Relaxed structures from a DFT study of gaseous PHF; name: fluorohydridophosphorus

They can include metastable forms and fragments. An ion may have rearranged or come apart. Learned potentials proposed many of the starting structures.

The neutral form of PHF (1 F, 1 H and 1 P atoms, doublet), relaxed in ωB97X-D3(BJ):
3
pbc="F F F"
P -0.317 0.389 -0.454
H -0.686 0.135 0.902
F 1.003 -0.524 -0.448

The cation of PHF (1 F, 1 H and 1 P atoms, charge +1, singlet), relaxed in ωB97X-D3(BJ):
3
pbc="F F F"
P -0.288 0.365 -0.458
H -0.693 0.108 0.891
F 0.98 -0.473 -0.433

The anion of PHF (1 F, 1 H and 1 P atoms, charge -1, singlet), relaxed in ωB97X-D3(BJ):
3
pbc="F F F"
P -0.345 0.433 -0.443
H -0.707 0.114 0.908
F 1.053 -0.546 -0.465
